Relaxed structures from a DFT study of interstitial H near the interface of ZrO2/SiO2 on Si(001)

They can include metastable forms and reference structures, such as a clean host or a free molecule. Learned potentials proposed many of the starting structures, and made any amorphous part.

A periodic cell (H9O260Si244Zr66, net moment 1 μB), relaxed in HSE06:
579
Lattice="10.8885 10.8885 0 -10.8885 10.8885 0 1.0815 -0.3679 38.1182" pbc="T T T"
O -2.56 8.103 0.233
O -8.027 13.604 0.173
O 2.861 13.604 0.173
O -2.56 18.991 0.234
Si -1.42 9.258 0.29
Si -6.851 14.728 0.303
Si 4.038 14.728 0.303
Si -1.42 20.146 0.29
Si 1.602 1.717 0.433
Si 2.011 7.043 0.391
Si 1.602 12.606 0.433
Si 2.011 17.931 0.39
Si -3.68 6.964 0.518
Si -6.778 9.379 0.453
Si 4.111 9.379 0.454
Si -3.68 17.853 0.519
Si -1.706 3.564 0.642
Si -3.377 12.675 0.595
Si 7.511 12.675 0.595
Si -1.706 14.452 0.642
Si 0.25 8.138 1.569
Si -8.056 10.933 1.645
Si 2.832 10.934 1.645
Si 0.25 19.025 1.569
Si 3.03 5.449 1.735
Si -2.405 10.895 1.738
Si 8.484 10.895 1.738
Si -5.212 13.659 1.681
Si 5.676 13.659 1.681
Si 3.03 16.338 1.734
Si -2.575 5.376 1.824
Si -5.249 8.182 1.772
Si 5.64 8.182 1.772
Si -2.575 16.264 1.825
Si 0.108 2.749 1.873
Si 0.108 13.638 1.873
Si -1.097 6.785 3.019
Si -9.356 9.524 3.021
Si 1.532 9.525 3.022
Si -6.613 12.258 3.002
Si 4.275 12.259 3.002
Si -1.097 17.673 3.019
Si 1.564 4.147 3.087
Si -6.545 6.789 3.147
Si 4.343 6.789 3.147
Si -3.851 9.562 3.072
Si 7.037 9.562 3.072
Si 1.564 15.036 3.087
Si -1.101 1.283 3.213
Si -3.962 4.098 3.18
Si -1.101 12.171 3.213
Si -3.962 14.986 3.18
Si -7.973 8.181 4.407
Si -2.479 8.156 4.394
Si 2.915 8.181 4.408
Si -5.255 10.907 4.407
Si 5.633 10.907 4.408
Si -7.956 13.619 4.4
Si 2.932 13.62 4.401
Si -2.479 19.044 4.394
Si -2.536 2.7 4.458
Si 0.217 5.479 4.461
Si -10.629 10.826 4.517
Si 0.259 10.827 4.518
Si -2.536 13.587 4.458
Si 0.217 16.367 4.461
Si -5.244 5.457 4.558
Si -5.244 16.345 4.558
Si -1.154 4.083 5.794
Si 4.254 4.072 5.827
Si -3.829 6.827 5.826
Si 1.57 6.836 5.802
Si -6.6 9.534 5.783
Si -1.149 9.489 5.819
Si 4.288 9.535 5.783
Si -3.903 12.244 5.803
Si 6.985 12.245 5.803
Si -9.279 12.25 5.809
Si 1.608 12.251 5.809
Si -1.153 14.971 5.795
Si 4.254 14.961 5.827
Si -3.829 17.714 5.825
Si 1.571 17.724 5.802
Si -1.148 20.377 5.819
Si -2.523 10.878 7.138
Si 8.366 10.879 7.136
Si 0.216 2.719 7.152
Si -2.494 5.441 7.187
Si 2.912 5.464 7.159
Si 0.209 8.15 7.189
Si -5.224 8.183 7.161
Si 5.664 8.183 7.159
Si -7.934 10.897 7.184
Si 2.954 10.898 7.183
Si -5.248 13.609 7.164
Si 0.216 13.608 7.155
Si 5.639 13.61 7.165
Si -2.493 16.329 7.187
Si 2.912 16.353 7.16
Si 0.21 19.038 7.189
Si -1.169 1.355 8.497
Si -3.887 4.075 8.522
Si 1.562 4.106 8.512
Si -6.592 6.803 8.515
Si 4.297 6.803 8.514
Si -9.314 9.521 8.523
Si -3.859 9.539 8.526
Si 1.573 9.522 8.523
Si 7.03 9.54 8.523
Si -1.17 12.243 8.5
Si -6.572 12.259 8.549
Si 4.315 12.26 8.549
Si -3.886 14.963 8.522
Si 1.562 14.995 8.514
Si -1.143 6.8 8.562
Si -1.142 17.687 8.561
Si 2.954 2.777 9.862
Si -5.24 5.439 9.887
Si 0.213 5.433 9.909
Si 5.65 5.439 9.885
Si -7.934 8.174 9.886
Si -2.521 8.171 9.905
Si 2.955 8.174 9.883
Si 8.369 8.172 9.901
Si -5.191 10.904 9.897
Si 0.171 10.862 9.854
Si 5.698 10.905 9.894
Si 11.06 10.862 9.853
Si -2.538 13.589 9.882
Si 8.353 13.59 9.879
Si 2.952 13.665 9.866
Si 0.213 16.322 9.913
Si 1.562 1.374 11.1
Si 1.56 12.26 11.104
Si -1.201 4.079 11.223
Si -3.9 6.81 11.246
Si 1.588 6.811 11.241
Si 6.99 6.812 11.241
Si -6.531 9.527 11.227
Si 4.36 9.527 11.224
Si -1.201 14.966 11.225
Si 1.588 17.701 11.246
Si 4.316 4.099 11.295
Si -1.181 9.533 11.292
Si 9.709 9.533 11.289
Si -3.858 12.24 11.316
Si 7.031 12.241 11.311
Si 4.316 14.988 11.298
Si -7.919 10.97 12.429
Si 2.973 10.968 12.428
Si 0.175 2.65 12.462
Si 0.171 13.533 12.468
Si -2.55 5.458 12.602
Si 2.968 5.51 12.634
Si 0.222 8.162 12.601
Si -2.549 16.351 12.598
Si 2.965 16.396 12.639
Si 0.222 19.056 12.604
Si -5.206 8.172 12.664
Si 5.687 8.173 12.66
Si -2.554 10.845 12.731
Si 8.334 10.844 12.723
Si -5.212 13.614 12.684
Si 5.682 13.615 12.682
Si 1.532 4.04 13.738
Si 1.53 14.921 13.741
Si -9.22 9.601 13.769
Si 1.675 9.59 13.761
Si -1.158 6.813 13.958
Si -6.611 12.202 13.958
Si -1.105 12.207 13.973
Si 4.286 12.201 13.953
Si 9.784 12.208 13.956
Si -3.878 15.013 14.045
Si -1.157 17.702 13.958
Si -6.635 6.916 14.084
Si 4.259 6.915 14.079
Si 7.012 15.008 14.054
Si -3.882 9.472 14.181
Si 7.009 9.472 14.177
Si 2.621 2.519 15.103
Si 0.042 5.175 15.095
Si 2.628 13.398 15.1
Si 0.041 16.063 15.095
Si 0.562 0.183 15.187
Si -2.168 2.963 15.221
Si -7.61 8.776 15.246
Si 3.287 8.771 15.244
Si 0.571 11.054 15.181
Si -2.177 13.861 15.222
Si -5.79 10.399 15.256
Si 5.102 10.398 15.252
Si -5.032 5.763 15.354
Si 5.859 5.764 15.352
Si -2.643 7.842 15.503
Si 8.246 7.844 15.501
O 1.563 1.392 15.628
O 1.596 12.244 15.618
O -1.052 4.079 15.694
O -1.058 14.974 15.697
O -3.822 6.76 15.802
O 7.068 6.762 15.799
H 0.822 5.799 16.185
H 0.823 16.687 16.184
O 3.027 14.208 16.449
O 3.037 3.325 16.451
O 0.337 10.204 16.565
O -2.774 13.129 16.555
O 8.165 13.091 16.557
O 0.32 21.142 16.588
O 2.521 8.646 16.722
H -5.511 10.825 16.657
H 5.382 10.824 16.653
O 2.496 19.551 16.716
O 5.137 5.399 16.766
O 5.133 16.284 16.766
O -1.973 8.101 16.99
O -1.976 18.994 16.989
H -0.392 12.435 17.392
Si 1.308 9.351 17.561
Si 1.295 20.266 17.564
Si 2.57 3.401 17.997
O -0.858 5.934 18.041
Si 2.57 14.281 17.998
O -4.448 14.433 18.008
O 6.462 14.424 17.963
O -0.843 16.838 18.045
O 1.053 4.003 18.118
Si -3.046 13.633 18.067
Si 7.858 13.613 18.057
O 1.057 14.897 18.129
Si 5.296 4.666 18.187
Si -1.093 7.524 18.237
Si 5.309 15.533 18.176
Si -1.096 18.425 18.241
O 0.354 8.246 18.253
O 0.341 19.164 18.26
O -1.675 3.5 18.531
O -1.691 14.417 18.53
O -8.243 12.817 18.631
O 2.635 12.804 18.623
O 3.799 4.241 18.669
Si -0.399 4.514 18.69
O -8.91 10.283 18.717
O 1.968 10.27 18.718
O 3.815 15.101 18.666
Si -0.398 15.414 18.693
O -3.391 12.405 19.031
O 7.487 12.4 19.032
O -4.959 5.566 19.355
O 5.914 5.595 19.362
Si 2.053 11.647 19.569
Si -8.834 11.659 19.569
O -1.854 7.778 19.674
O -1.862 18.67 19.677
O 0.548 1.246 19.957
O 0.552 12.129 19.97
O -4.248 10.118 20.051
O 6.641 10.114 20.052
O -0.185 4.744 20.266
Si -3.361 11.463 20.329
Si 7.528 11.459 20.33
O -0.188 15.636 20.27
O 9.113 11.145 20.546
O -1.777 11.144 20.55
Si -4.521 5.207 20.875
O -7.96 11.487 20.913
O 2.933 11.479 20.909
Si -4.526 16.105 20.875
Si -0.503 1.03 21.14
Si -0.505 11.916 21.146
O -3.075 4.564 21.157
O -3.079 15.458 21.15
Si -1.689 8.011 21.277
Si -1.693 18.901 21.279
Zr -4.917 8.827 21.369
Zr 5.97 8.827 21.372
O -5.613 15.066 21.515
O 5.277 15.062 21.517
O -4.54 6.676 21.576
O 6.347 6.68 21.586
O -0.518 8.962 21.671
O -3.834 12.132 21.714
O 7.056 12.127 21.715
O -0.52 19.851 21.672
O 3.249 5.778 21.768
O 3.251 16.665 21.766
Zr -1.176 4.478 21.888
Zr -1.182 15.366 21.889
O -0.859 2.419 21.959
O -6.756 8.25 21.973
O 4.13 8.251 21.977
O -0.862 13.308 21.961
O -1.571 6.604 22.127
O -3.04 8.587 22.077
O 7.847 8.591 22.082
O -1.575 17.493 22.129
O 2.85 3.17 22.241
O 2.851 14.056 22.239
Si 3.89 4.386 22.284
O 1.542 7.695 22.265
Si 3.891 15.273 22.283
O 1.544 18.585 22.26
O 0.161 0.293 22.425
O 0.154 11.18 22.433
Si 3.012 7.2 22.482
Si 3.014 18.088 22.478
O -5.507 10.294 22.664
O 5.376 10.297 22.666
Zr -7.754 11.936 22.83
Zr 3.135 11.935 22.827
O 0.388 4.811 23.235
Zr 0.686 9.239 23.22
O 0.386 15.698 23.234
Zr 0.688 20.128 23.216
Zr -3.314 6.651 23.403
O -8.305 9.976 23.371
O 2.58 9.977 23.373
Zr -3.316 17.542 23.408
Zr -4.313 11.768 23.613
Zr 6.576 11.767 23.614
O -6.016 12.838 23.676
O 4.872 12.838 23.676
O 1.601 1.832 23.821
O 1.601 12.719 23.819
O 3.854 4.607 23.937
O -4.424 5.038 23.941
O 3.853 15.495 23.936
O -4.425 15.927 23.943
O -2.039 4.893 24.02
O -2.04 15.782 24.021
Zr -0.458 1.558 24.053
O 3.341 7.221 24.147
O -5.008 7.632 24.143
O 5.879 7.633 24.148
Zr -0.459 12.446 24.058
O -2.479 12.905 24.098
O 8.41 12.904 24.097
O 3.343 18.109 24.143
Zr -6.455 9.221 24.235
Zr 4.432 9.222 24.237
Zr 1.848 3.844 24.254
Zr 1.847 14.732 24.252
Zr -0.47 6.041 24.829
O 0.567 7.85 24.785
Zr -0.47 16.93 24.828
O 0.569 18.738 24.782
O -2.172 7.459 24.872
O -0.251 10.638 24.855
O 10.638 10.638 24.85
O -2.17 18.349 24.875
O -4.658 10.177 24.987
O 6.231 10.177 24.988
Zr 5.029 5.948 25.105
Zr -3.382 14.528 25.144
Zr 7.508 14.528 25.143
Zr 5.03 16.837 25.103
O -7.177 11.214 25.197
O 3.712 11.213 25.198
O 0.111 3.085 25.357
O 0.112 13.974 25.358
O 1.373 5.496 25.557
O -4.316 12.592 25.625
O 6.573 12.592 25.625
O 1.374 16.384 25.554
Zr -6.356 13.095 25.825
Zr 4.532 13.095 25.825
O 2.71 3.034 25.994
O 2.71 13.922 25.994
Zr 2.136 7.325 26.14
O -7.182 8.774 26.14
O 3.706 8.774 26.143
O -5.302 14.918 26.058
O 5.587 14.917 26.056
Zr 2.137 18.213 26.138
O -4.191 6.287 26.454
O 6.699 6.286 26.455
O 3.749 6.039 26.639
O -2.286 9.779 26.632
O 8.603 9.78 26.633
O 3.75 16.928 26.637
O -1.11 6.017 26.707
O -1.108 16.905 26.707
Zr -2.587 7.597 26.884
Zr 8.302 7.597 26.886
Zr -0.368 10.434 26.92
Zr 10.522 10.435 26.917
Zr -4.08 10.667 26.867
Zr 6.809 10.667 26.868
O 1.475 0.796 27.004
O -2.899 3.763 27.041
O 1.285 9.141 27.014
Zr -7.859 10.475 27.038
Zr 3.03 10.476 27.04
O 1.475 11.684 27.006
O -2.899 14.652 27.042
O 1.284 20.029 27.012
O -0.952 1.476 27.169
O -0.952 12.364 27.169
Zr 0.94 2.739 27.261
Zr 0.94 13.627 27.262
O -6.174 11.793 27.466
O 4.714 11.794 27.466
O -4.395 8.848 27.698
O 6.495 8.848 27.699
Zr -4.385 4.926 28.021
Zr -4.385 15.814 28.022
O -0.908 7.957 28.135
O -0.908 18.844 28.136
O 1.893 6.88 28.192
O 1.893 17.768 28.19
O -0.496 3.94 28.329
O -3.623 12.041 28.305
O 7.265 12.041 28.305
O -0.496 14.827 28.33
O 2.254 3.771 28.453
Zr -1.996 13.391 28.544
Zr 8.892 13.392 28.544
O 2.255 14.659 28.452
Zr 3.361 5.479 28.64
O -5.971 14.57 28.602
O 4.917 14.57 28.601
Zr 3.361 16.368 28.639
O -2.858 6.196 28.675
O -2.857 17.083 28.676
Zr -0.926 5.889 28.88
Zr -0.925 16.777 28.88
O -5.681 6.406 28.985
O 5.208 6.406 28.987
O -8.089 9.692 29.021
O 2.799 9.693 29.023
O -0.264 10.348 29.02
O 10.625 10.348 29.017
Zr 0.835 8.53 29.13
Zr 0.836 19.419 29.129
Zr -5.282 12.778 29.351
Zr 5.607 12.779 29.351
O 0.889 1.891 29.531
Zr -5.103 8.34 29.544
Zr 5.786 8.34 29.544
O 0.89 12.78 29.532
O -3.585 14.358 29.562
O 7.303 14.359 29.562
O -5.478 10.504 29.808
O 5.411 10.504 29.809
O -7.159 12.408 30.037
O 3.73 12.409 30.037
O 0.158 6.97 30.261
O 0.16 17.858 30.261
Zr 2.344 2.972 30.36
O -1.647 12.751 30.434
O 9.241 12.751 30.434
Zr 2.345 13.862 30.36
O 2.871 5.114 30.521
O 2.872 16.002 30.52
O -3.498 8.234 30.552
O 7.39 8.234 30.552
Zr -7.274 10.371 30.678
Zr 3.615 10.371 30.679
Zr -0.002 11.383 30.753
Zr 10.886 11.383 30.751
O -1.331 4.639 30.938
O -1.331 15.527 30.939
O 0.925 9.376 31.044
O 0.925 20.265 31.043
O -6.443 8.498 31.072
O 4.446 8.498 31.073
O -5.034 13.387 31.419
O 5.855 13.388 31.419
Zr -2.964 14.142 31.571
Zr 7.924 14.142 31.57
O 1.95 0.879 31.775
O 1.951 11.766 31.776
O 1.072 3.695 31.856
O 1.073 14.584 31.856
Si -3.171 8.43 32.12
Si 7.717 8.43 32.12
O 3.531 3.409 32.223
Si -0.295 4.506 32.157
O 3.531 14.298 32.223
Si -0.295 15.394 32.158
O -3.805 4.943 32.271
Zr 0.28 7.899 32.327
O -3.805 15.831 32.271
Zr 0.281 18.788 32.326
O 2.43 7.226 32.435
O -1.707 7.881 32.379
O 2.43 18.115 32.435
O -1.707 18.769 32.378
O -3.425 9.973 32.504
O 7.464 9.972 32.505
O -1.006 10.986 32.456
O 9.882 10.986 32.456
Zr 2.531 5.197 32.641
Zr 2.532 16.086 32.641
Si -6.052 13.496 32.688
Si 4.837 13.497 32.688
O 0.356 5.838 32.781
O -3.055 12.615 32.815
O 7.834 12.615 32.814
O 0.356 16.727 32.781
O -4.356 7.603 32.946
O 6.533 7.602 32.947
O -7.686 9.857 32.873
O 3.203 9.857 32.874
Si -2.472 11.149 33.111
Si 8.416 11.149 33.111
O -6.637 12.022 33.06
O 4.252 12.023 33.06
O 4.757 5.966 33.159
Zr -6.81 7.979 33.156
Zr 4.079 7.978 33.156
Si -8.146 11.382 33.161
Si 2.743 11.382 33.162
O 4.756 16.855 33.158
O -1.084 3.61 33.29
Si -4.488 5.957 33.291
Si 6.401 5.956 33.291
O -1.083 14.498 33.29
O -5.454 14.195 34.036
O 5.435 14.195 34.036
O 0.3 8.721 34.133
O 0.3 19.609 34.132
O 1.926 0.796 34.487
O 1.927 11.684 34.487
O 2.437 5.231 34.599
O 2.437 16.12 34.599
O -3.68 5.847 34.702
O -2.615 10.969 34.733
O 8.274 10.969 34.733
O -3.68 16.735 34.703
Si -0.881 3.445 34.941
Si -0.88 14.333 34.942
O 3.421 7.634 35.008
O 3.422 18.522 35.008
O 0.639 2.887 35.3
O 0.639 13.775 35.3
O -1.621 7.462 35.449
O -1.62 18.351 35.449
O 3.497 2.526 35.53
O -1.244 4.911 35.507
O -2.072 13.396 35.458
O 3.498 13.414 35.53
O 8.816 13.396 35.458
O -1.244 15.799 35.508
Si 1.969 1.944 35.639
Si 2.45 6.472 35.633
Si -0.131 8.141 35.568
Si 1.969 12.832 35.64
Si -5.767 13.675 35.564
Si 5.121 13.676 35.564
Si 2.45 17.361 35.633
Si -0.131 19.029 35.567
Si -2.393 6.059 35.68
O -4.669 12.462 35.706
O 6.219 12.462 35.705
Si -2.393 16.947 35.681
Si -3.058 12.138 35.755
Si 7.83 12.139 35.755
O 0.946 6.995 35.927
O 0.947 17.884 35.927
O -0.082 9.214 36.814
O -5.447 14.67 36.819
O 5.441 14.67 36.819
O -0.082 20.103 36.814
O 1.889 1.238 37.096
O 2.877 5.902 37.094
O 1.889 12.126 37.097
O 2.878 16.79 37.093
O -3.023 6 37.175
O -3.023 16.888 37.175
O -2.727 11.68 37.258
O 8.161 11.68 37.257
H -0.148 3.62 37.43
H -5.049 9.585 37.362
H 5.84 9.586 37.363
H -0.148 14.509 37.43
O -6.781 7.882 38.095
O 4.108 7.882 38.095
